Relaxed structures from a DFT study of Ru(cod)(CO)3 adsorbed on Ru(0001)

They can include metastable forms and reference structures, such as a clean host or a free molecule. Learned potentials proposed many of the starting structures, and made any amorphous part.

A slab (C11H12O3Ru101), relaxed in rev-vdW-DF2 with the first 50 atoms held:
127
Lattice="13.5531 0 0 -6.7765 11.7373 0 0 0 25" pbc="T T F"
Ru 0 1.565 6
Ru 2.711 1.565 6
Ru 5.421 1.565 6
Ru 8.132 1.565 6
Ru 10.842 1.565 6
Ru -1.355 3.912 6
Ru 1.355 3.912 6
Ru 4.066 3.912 6
Ru 6.777 3.912 6
Ru 9.487 3.912 6
Ru -2.711 6.26 6
Ru 0 6.26 6
Ru 2.711 6.26 6
Ru 5.421 6.26 6
Ru 8.132 6.26 6
Ru -4.066 8.607 6
Ru -1.355 8.607 6
Ru 1.355 8.607 6
Ru 4.066 8.607 6
Ru 6.776 8.607 6
Ru -5.421 10.955 6
Ru -2.711 10.955 6
Ru 0 10.955 6
Ru 2.711 10.955 6
Ru 5.421 10.955 6
Ru 1.355 0.782 8.138
Ru 4.066 0.782 8.138
Ru 6.777 0.782 8.138
Ru 9.487 0.782 8.138
Ru 12.198 0.782 8.138
Ru 0 3.13 8.138
Ru 2.711 3.13 8.138
Ru 5.421 3.13 8.138
Ru 8.132 3.13 8.138
Ru 10.843 3.13 8.138
Ru -1.355 5.477 8.138
Ru 1.355 5.477 8.138
Ru 4.066 5.477 8.138
Ru 6.777 5.477 8.138
Ru 9.487 5.477 8.138
Ru -2.711 7.825 8.138
Ru 0 7.825 8.138
Ru 2.711 7.825 8.138
Ru 5.421 7.825 8.138
Ru 8.132 7.825 8.138
Ru -4.066 10.172 8.138
Ru -1.355 10.172 8.138
Ru 1.355 10.172 8.138
Ru 4.066 10.172 8.138
Ru 6.777 10.172 8.138
Ru 1.357 3.915 10.245
Ru 4.058 3.896 10.24
Ru 0 1.568 10.278
Ru 2.705 1.559 10.275
Ru 5.418 1.561 10.271
Ru 8.134 1.571 10.279
Ru 10.844 1.571 10.267
Ru -1.347 3.919 10.283
Ru 6.782 3.911 10.273
Ru 9.489 3.912 10.267
Ru -2.704 6.26 10.278
Ru 0.015 6.255 10.288
Ru 2.721 6.261 10.26
Ru 5.419 6.272 10.27
Ru 8.138 6.263 10.276
Ru -4.072 8.606 10.282
Ru -1.37 8.611 10.278
Ru 1.335 8.621 10.265
Ru 4.076 8.606 10.258
Ru 6.749 8.595 10.298
Ru -5.423 10.95 10.28
Ru -2.71 10.957 10.274
Ru -0.006 10.958 10.27
Ru 2.711 10.961 10.279
Ru 5.43 10.964 10.276
Ru 1.357 0.778 12.34
Ru 4.066 0.784 12.339
Ru 6.779 0.787 12.338
Ru 9.473 0.809 12.33
Ru 12.216 0.827 12.33
Ru 0.01 3.139 12.339
Ru 2.706 3.131 12.331
Ru 5.417 3.091 12.317
Ru 8.145 3.112 12.333
Ru 10.847 3.132 12.344
Ru -1.377 5.457 12.344
Ru 9.525 5.478 12.332
Ru -2.74 7.829 12.337
Ru 8.151 7.841 12.344
Ru -4.069 10.173 12.34
Ru -1.37 10.192 12.335
Ru 1.318 10.228 12.322
Ru 6.805 10.183 12.343
Ru 4.083 5.392 12.363
Ru 1.427 5.484 12.447
Ru 6.835 5.452 12.357
Ru -0.047 7.85 12.37
Ru 2.667 7.879 12.391
Ru 4.078 10.244 12.354
Ru 5.408 7.818 12.567
C 5.351 6.074 13.934
C 1.428 6.931 13.921
C 3.942 8.677 13.921
O 6.358 5.548 14.469
O 0.499 7.473 14.542
O 3.966 9.817 14.457
Ru 3.562 6.795 14.646
H 1.991 4.509 15.14
H 4.324 4.215 15.348
C 2.495 5.133 15.887
C 3.873 4.957 16.013
H 4.99 8.587 16.168
H 2.616 8.793 16.231
H 0.621 5.952 16.455
C 4.432 7.694 16.465
C 3.023 7.827 16.544
H 6.255 6.656 16.784
C 1.594 5.746 16.923
C 5.258 6.702 17.247
C 4.656 5.288 17.269
H 5.466 4.552 17.375
C 2.157 7.047 17.519
H 1.401 4.996 17.715
H 1.319 7.685 17.834
H 3.999 5.157 18.143
H 5.412 7.08 18.276
H 2.74 6.837 18.43

A slab (C11H12O3Ru101), relaxed in rev-vdW-DF2 with the first 50 atoms held:
127
Lattice="13.5531 0 0 -6.7765 11.7373 0 0 0 25" pbc="T T F"
Ru 0 1.565 6
Ru 2.711 1.565 6
Ru 5.421 1.565 6
Ru 8.132 1.565 6
Ru 10.842 1.565 6
Ru -1.355 3.912 6
Ru 1.355 3.912 6
Ru 4.066 3.912 6
Ru 6.777 3.912 6
Ru 9.487 3.912 6
Ru -2.711 6.26 6
Ru 0 6.26 6
Ru 2.711 6.26 6
Ru 5.421 6.26 6
Ru 8.132 6.26 6
Ru -4.066 8.607 6
Ru -1.355 8.607 6
Ru 1.355 8.607 6
Ru 4.066 8.607 6
Ru 6.776 8.607 6
Ru -5.421 10.955 6
Ru -2.711 10.955 6
Ru 0 10.955 6
Ru 2.711 10.955 6
Ru 5.421 10.955 6
Ru 1.355 0.782 8.138
Ru 4.066 0.782 8.138
Ru 6.777 0.782 8.138
Ru 9.487 0.782 8.138
Ru 12.198 0.782 8.138
Ru 0 3.13 8.138
Ru 2.711 3.13 8.138
Ru 5.421 3.13 8.138
Ru 8.132 3.13 8.138
Ru 10.843 3.13 8.138
Ru -1.355 5.477 8.138
Ru 1.355 5.477 8.138
Ru 4.066 5.477 8.138
Ru 6.777 5.477 8.138
Ru 9.487 5.477 8.138
Ru -2.711 7.825 8.138
Ru 0 7.825 8.138
Ru 2.711 7.825 8.138
Ru 5.421 7.825 8.138
Ru 8.132 7.825 8.138
Ru -4.066 10.172 8.138
Ru -1.355 10.172 8.138
Ru 1.355 10.172 8.138
Ru 4.066 10.172 8.138
Ru 6.777 10.172 8.138
Ru 2.717 6.242 10.239
Ru 5.421 6.263 10.246
Ru 0.003 1.567 10.271
Ru 2.707 1.567 10.274
Ru 5.422 1.561 10.278
Ru 8.122 1.576 10.275
Ru 10.841 1.57 10.279
Ru -1.358 3.919 10.279
Ru 1.358 3.908 10.271
Ru 4.072 3.908 10.275
Ru 6.777 3.916 10.277
Ru 9.485 3.919 10.266
Ru -2.714 6.259 10.267
Ru -0.006 6.259 10.274
Ru 8.123 6.265 10.282
Ru -4.074 8.608 10.277
Ru -1.362 8.611 10.276
Ru 1.356 8.621 10.269
Ru 4.055 8.609 10.26
Ru 6.761 8.601 10.289
Ru 0.024 10.944 10.3
Ru -5.408 10.958 10.278
Ru -2.707 10.953 10.282
Ru 2.696 10.953 10.257
Ru 5.439 10.966 10.263
Ru 1.369 0.804 12.335
Ru 4.071 0.782 12.34
Ru 6.746 0.797 12.342
Ru 12.233 0.836 12.322
Ru 0.001 3.134 12.336
Ru 2.714 3.131 12.338
Ru 5.422 3.127 12.34
Ru 8.115 3.174 12.331
Ru 10.858 3.156 12.33
Ru 1.363 5.438 12.316
Ru -1.368 5.46 12.331
Ru 4.074 5.478 12.33
Ru 6.767 5.484 12.34
Ru 9.486 5.48 12.344
Ru -2.748 7.826 12.33
Ru 8.155 7.803 12.344
Ru -4.037 10.175 12.337
Ru -1.375 10.191 12.343
Ru 9.475 0.854 12.351
Ru 2.699 7.741 12.363
Ru -0.054 7.804 12.355
Ru 5.357 7.831 12.445
Ru 4.109 10.222 12.393
Ru 6.827 10.194 12.37
Ru 1.371 10.169 12.565
C 1.433 8.412 13.94
C 5.349 9.288 13.915
C 2.822 11.023 13.92
O 9.585 0.428 14.454
O 0.422 7.887 14.468
O 6.275 9.825 14.545
Ru 3.21 9.143 14.648
H 4.773 6.852 15.135
H 2.441 6.566 15.359
C 4.276 7.479 15.885
C 2.899 7.308 16.02
H 1.794 10.942 16.175
H 4.169 11.138 16.224
H 6.157 8.291 16.444
C 2.35 10.048 16.471
C 3.759 10.174 16.542
H 0.527 9.011 16.789
C 5.185 8.089 16.916
C 2.123 7.644 17.28
C 1.523 9.058 17.254
H 1.313 6.91 17.393
C 4.63 9.393 17.513
H 5.379 7.34 17.708
H 5.472 10.03 17.82
H 2.785 7.516 18.151
H 1.367 9.439 18.282
H 4.052 9.187 18.428

A slab (C11H12O3Ru101), relaxed in rev-vdW-DF2 with the first 50 atoms held:
127
Lattice="13.5531 0 0 -6.7765 11.7373 0 0 0 25" pbc="T T F"
Ru 0 1.565 6
Ru 2.711 1.565 6
Ru 5.421 1.565 6
Ru 8.132 1.565 6
Ru 10.842 1.565 6
Ru -1.355 3.912 6
Ru 1.355 3.912 6
Ru 4.066 3.912 6
Ru 6.777 3.912 6
Ru 9.487 3.912 6
Ru -2.711 6.26 6
Ru 0 6.26 6
Ru 2.711 6.26 6
Ru 5.421 6.26 6
Ru 8.132 6.26 6
Ru -4.066 8.607 6
Ru -1.355 8.607 6
Ru 1.355 8.607 6
Ru 4.066 8.607 6
Ru 6.776 8.607 6
Ru -5.421 10.955 6
Ru -2.711 10.955 6
Ru 0 10.955 6
Ru 2.711 10.955 6
Ru 5.421 10.955 6
Ru 1.355 0.782 8.138
Ru 4.066 0.782 8.138
Ru 6.777 0.782 8.138
Ru 9.487 0.782 8.138
Ru 12.198 0.782 8.138
Ru 0 3.13 8.138
Ru 2.711 3.13 8.138
Ru 5.421 3.13 8.138
Ru 8.132 3.13 8.138
Ru 10.843 3.13 8.138
Ru -1.355 5.477 8.138
Ru 1.355 5.477 8.138
Ru 4.066 5.477 8.138
Ru 6.777 5.477 8.138
Ru 9.487 5.477 8.138
Ru -2.711 7.825 8.138
Ru 0 7.825 8.138
Ru 2.711 7.825 8.138
Ru 5.421 7.825 8.138
Ru 8.132 7.825 8.138
Ru -4.066 10.172 8.138
Ru -1.355 10.172 8.138
Ru 1.355 10.172 8.138
Ru 4.066 10.172 8.138
Ru 6.777 10.172 8.138
Ru 4.072 8.59 10.239
Ru 6.776 8.61 10.246
Ru 0.017 1.576 10.264
Ru 2.724 1.569 10.278
Ru 5.425 1.563 10.281
Ru 8.155 1.555 10.299
Ru 10.828 1.563 10.257
Ru -1.356 3.917 10.279
Ru 1.358 3.914 10.271
Ru 4.062 3.914 10.274
Ru 6.777 3.909 10.278
Ru 9.477 3.924 10.275
Ru -2.713 6.266 10.266
Ru -0.003 6.266 10.279
Ru 2.713 6.255 10.271
Ru 5.427 6.255 10.275
Ru 8.133 6.264 10.277
Ru -4.075 8.613 10.282
Ru -1.359 8.607 10.266
Ru 1.349 8.606 10.273
Ru -5.437 10.948 10.29
Ru -2.718 10.955 10.277
Ru -0.007 10.959 10.275
Ru 2.712 10.969 10.269
Ru 5.41 10.956 10.261
Ru 4.095 0.786 12.337
Ru 6.756 0.801 12.343
Ru 5.426 3.129 12.34
Ru 8.101 3.145 12.342
Ru 0.036 3.184 12.322
Ru 2.724 3.152 12.335
Ru 10.83 3.202 12.349
Ru -1.339 5.504 12.329
Ru 1.356 5.482 12.336
Ru 4.07 5.479 12.338
Ru 6.777 5.474 12.34
Ru 9.47 5.522 12.331
Ru -2.712 7.827 12.344
Ru -0.013 7.807 12.331
Ru 2.718 7.786 12.317
Ru 5.429 7.827 12.331
Ru 8.122 7.832 12.34
Ru -4.043 10.151 12.344
Ru -1.393 10.173 12.33
Ru 1.405 0.804 12.371
Ru 12.24 0.832 12.396
Ru 4.054 10.09 12.365
Ru 1.302 10.151 12.353
Ru 6.713 10.178 12.446
Ru 9.501 0.78 12.563
C 10.955 1.64 13.919
C 2.781 10.766 13.939
C 6.704 11.634 13.915
O 10.939 2.783 14.452
O 1.77 10.238 14.464
O 0.848 0.431 14.553
Ru 4.55 11.499 14.651
H 6.125 9.222 15.164
H 3.794 8.92 15.363
C 5.616 9.848 15.906
C 4.238 9.668 16.027
H 9.885 1.559 16.156
H 12.259 1.769 16.232
C 10.443 0.669 16.461
C 11.851 0.804 16.548
H -6.07 10.678 16.481
H 1.845 11.365 16.772
C 6.509 10.468 16.945
C 2.838 11.415 17.241
C 3.444 10.004 17.275
H 2.635 9.266 17.379
C 12.713 0.031 17.533
H 6.701 9.722 17.74
H -0.007 0.674 17.852
H 4.094 9.879 18.155
H 9.452 0.062 18.268
H 5.346 11.559 18.439

A slab (C11H12O3Ru101), relaxed in rev-vdW-DF2 with the first 50 atoms held:
127
Lattice="13.5531 0 0 -6.7765 11.7373 0 0 0 25" pbc="T T F"
Ru 0 1.565 6
Ru 2.711 1.565 6
Ru 5.421 1.565 6
Ru 8.132 1.565 6
Ru 10.842 1.565 6
Ru -1.355 3.912 6
Ru 1.355 3.912 6
Ru 4.066 3.912 6
Ru 6.777 3.912 6
Ru 9.487 3.912 6
Ru -2.711 6.26 6
Ru 0 6.26 6
Ru 2.711 6.26 6
Ru 5.421 6.26 6
Ru 8.132 6.26 6
Ru -4.066 8.607 6
Ru -1.355 8.607 6
Ru 1.355 8.607 6
Ru 4.066 8.607 6
Ru 6.776 8.607 6
Ru -5.421 10.955 6
Ru -2.711 10.955 6
Ru 0 10.955 6
Ru 2.711 10.955 6
Ru 5.421 10.955 6
Ru 1.355 0.782 8.138
Ru 4.066 0.782 8.138
Ru 6.777 0.782 8.138
Ru 9.487 0.782 8.138
Ru 12.198 0.782 8.138
Ru 0 3.13 8.138
Ru 2.711 3.13 8.138
Ru 5.421 3.13 8.138
Ru 8.132 3.13 8.138
Ru 10.843 3.13 8.138
Ru -1.355 5.477 8.138
Ru 1.355 5.477 8.138
Ru 4.066 5.477 8.138
Ru 6.777 5.477 8.138
Ru 9.487 5.477 8.138
Ru -2.711 7.825 8.138
Ru 0 7.825 8.138
Ru 2.711 7.825 8.138
Ru 5.421 7.825 8.138
Ru 8.132 7.825 8.138
Ru -4.066 10.172 8.138
Ru -1.355 10.172 8.138
Ru 1.355 10.172 8.138
Ru 4.066 10.172 8.138
Ru 6.777 10.172 8.138
Ru 5.422 1.537 10.281
Ru -0.003 1.567 10.276
Ru 2.724 1.553 10.29
Ru 8.129 1.56 10.265
Ru 10.842 1.564 10.275
Ru -1.358 3.911 10.268
Ru 1.351 3.912 10.275
Ru 4.058 3.916 10.265
Ru 6.788 3.918 10.264
Ru 9.489 3.912 10.273
Ru -2.71 6.257 10.275
Ru 0 6.255 10.276
Ru 2.712 6.261 10.275
Ru 5.421 6.264 10.264
Ru 8.129 6.262 10.277
Ru -4.063 8.602 10.271
Ru -1.359 8.617 10.278
Ru 1.355 8.606 10.265
Ru 4.068 8.607 10.265
Ru 6.773 8.605 10.265
Ru -5.428 10.959 10.271
Ru -2.703 10.965 10.264
Ru -0.024 10.971 10.3
Ru 2.716 10.963 10.271
Ru 5.419 10.951 10.277
Ru 1.315 0.805 12.334
Ru 9.495 0.799 12.335
Ru 12.196 0.781 12.339
Ru -0.004 3.129 12.337
Ru 2.67 3.149 12.332
Ru 8.166 3.137 12.327
Ru 10.84 3.124 12.336
Ru 5.424 3.209 12.318
Ru -1.358 5.469 12.337
Ru 1.359 5.47 12.337
Ru 4.046 5.502 12.324
Ru 6.794 5.5 12.325
Ru 9.485 5.476 12.337
Ru -2.707 7.78 12.333
Ru 0 7.773 12.324
Ru 2.725 7.794 12.323
Ru 5.422 7.824 12.344
Ru 8.124 7.799 12.325
Ru -4.126 10.136 12.34
Ru 1.424 10.132 12.347
Ru 4.09 10.177 12.328
Ru 6.745 10.173 12.326
Ru 6.807 0.811 12.473
Ru -1.333 10.088 12.536
Ru 4.012 0.82 12.572
C 5.318 1.792 13.941
C -2.896 10.921 13.936
C 0.073 10.395 14.054
O 5.283 2.963 14.412
O -3.89 10.324 14.442
O 1.081 9.782 14.464
Ru -1.221 11.698 14.807
H 8.192 0.125 15.658
H 7.049 2.161 15.697
H -2.379 9.501 15.991
C 7.302 0.149 16.291
C 6.608 1.36 16.296
H -3.478 11.578 16.37
C -1.794 10.281 16.487
H -0.154 8.945 16.649
C -2.449 11.5 16.731
H 5.036 2.643 16.905
C -0.577 9.782 17.224
C 5.638 1.835 17.347
H 1.49 10.371 17.447
C 0.505 10.857 17.409
C 4.71 0.721 17.843
H 6.2 2.293 18.184
H -0.883 9.359 18.201
H 3.793 1.167 18.256
H 0.379 11.379 18.369
H 5.175 0.159 18.667

A slab (C11H12O3Ru101), relaxed in rev-vdW-DF2 with the first 50 atoms held:
127
Lattice="13.5531 0 0 -6.7765 11.7373 0 0 0 25" pbc="T T F"
Ru 0 1.565 6
Ru 2.711 1.565 6
Ru 5.421 1.565 6
Ru 8.132 1.565 6
Ru 10.842 1.565 6
Ru -1.355 3.912 6
Ru 1.355 3.912 6
Ru 4.066 3.912 6
Ru 6.777 3.912 6
Ru 9.487 3.912 6
Ru -2.711 6.26 6
Ru 0 6.26 6
Ru 2.711 6.26 6
Ru 5.421 6.26 6
Ru 8.132 6.26 6
Ru -4.066 8.607 6
Ru -1.355 8.607 6
Ru 1.355 8.607 6
Ru 4.066 8.607 6
Ru 6.776 8.607 6
Ru -5.421 10.955 6
Ru -2.711 10.955 6
Ru 0 10.955 6
Ru 2.711 10.955 6
Ru 5.421 10.955 6
Ru 1.355 0.782 8.138
Ru 4.066 0.782 8.138
Ru 6.777 0.782 8.138
Ru 9.487 0.782 8.138
Ru 12.198 0.782 8.138
Ru 0 3.13 8.138
Ru 2.711 3.13 8.138
Ru 5.421 3.13 8.138
Ru 8.132 3.13 8.138
Ru 10.843 3.13 8.138
Ru -1.355 5.477 8.138
Ru 1.355 5.477 8.138
Ru 4.066 5.477 8.138
Ru 6.777 5.477 8.138
Ru 9.487 5.477 8.138
Ru -2.711 7.825 8.138
Ru 0 7.825 8.138
Ru 2.711 7.825 8.138
Ru 5.421 7.825 8.138
Ru 8.132 7.825 8.138
Ru -4.066 10.172 8.138
Ru -1.355 10.172 8.138
Ru 1.355 10.172 8.138
Ru 4.066 10.172 8.138
Ru 6.777 10.172 8.138
Ru 0.002 1.568 10.275
Ru 2.709 1.561 10.274
Ru 5.42 1.562 10.274
Ru 8.133 1.569 10.27
Ru 10.842 1.564 10.27
Ru -1.358 3.914 10.273
Ru 1.352 3.91 10.273
Ru 4.073 3.915 10.273
Ru 6.777 3.912 10.269
Ru 9.483 3.91 10.271
Ru -2.709 6.258 10.269
Ru -0.002 6.256 10.281
Ru 2.722 6.268 10.281
Ru 5.422 6.258 10.271
Ru 8.132 6.263 10.256
Ru -4.062 8.607 10.275
Ru -1.368 8.607 10.277
Ru 1.359 8.612 10.282
Ru 4.072 8.612 10.263
Ru 6.77 8.603 10.265
Ru 2.707 10.948 10.279
Ru -5.416 10.96 10.271
Ru -2.709 10.957 10.275
Ru -0.005 10.956 10.27
Ru 5.423 10.952 10.265
Ru 1.352 0.781 12.339
Ru 4.07 0.786 12.34
Ru 6.783 0.789 12.34
Ru 9.49 0.778 12.338
Ru 12.194 0.772 12.335
Ru -0.012 3.113 12.33
Ru 2.725 3.104 12.328
Ru 5.421 3.095 12.336
Ru 8.128 3.134 12.341
Ru 10.842 3.129 12.338
Ru -1.391 5.456 12.332
Ru 9.48 5.475 12.336
Ru -2.735 7.818 12.333
Ru 8.149 7.841 12.335
Ru -4.075 10.165 12.335
Ru -1.371 10.193 12.33
Ru 1.325 10.231 12.332
Ru 6.811 10.179 12.333
Ru 1.374 5.437 12.369
Ru 4.02 5.433 12.432
Ru 6.829 5.449 12.415
Ru -0.052 7.846 12.357
Ru 5.467 7.835 12.45
Ru 4.071 10.235 12.415
Ru 2.658 7.801 12.496
C 4.075 8.705 13.744
C 5.479 6.112 13.763
C 1.477 7.468 14.193
H 1.11 4.565 14.355
O 0.355 7.875 14.511
H 3.336 3.927 14.901
O 5.317 6.096 14.989
Ru 3.048 6.604 14.98
O 3.992 8.56 14.987
C 1.524 4.985 15.303
C 2.81 4.537 15.652
H -0.357 5.89 15.697
C 0.448 5.401 16.267
H -0.003 4.491 16.708
H 1.949 8.264 16.797
C 2.146 7.195 16.914
H 3.897 3.428 17.124
C 3.236 4.306 17.096
C 3.492 6.829 17.115
H 4.225 7.64 17.153
C 0.96 6.357 17.361
H 5.042 5.433 17.479
H 2.348 4.045 17.693
C 3.967 5.519 17.692
H 0.144 7.03 17.657
H 1.24 5.791 18.264
H 3.866 5.532 18.795
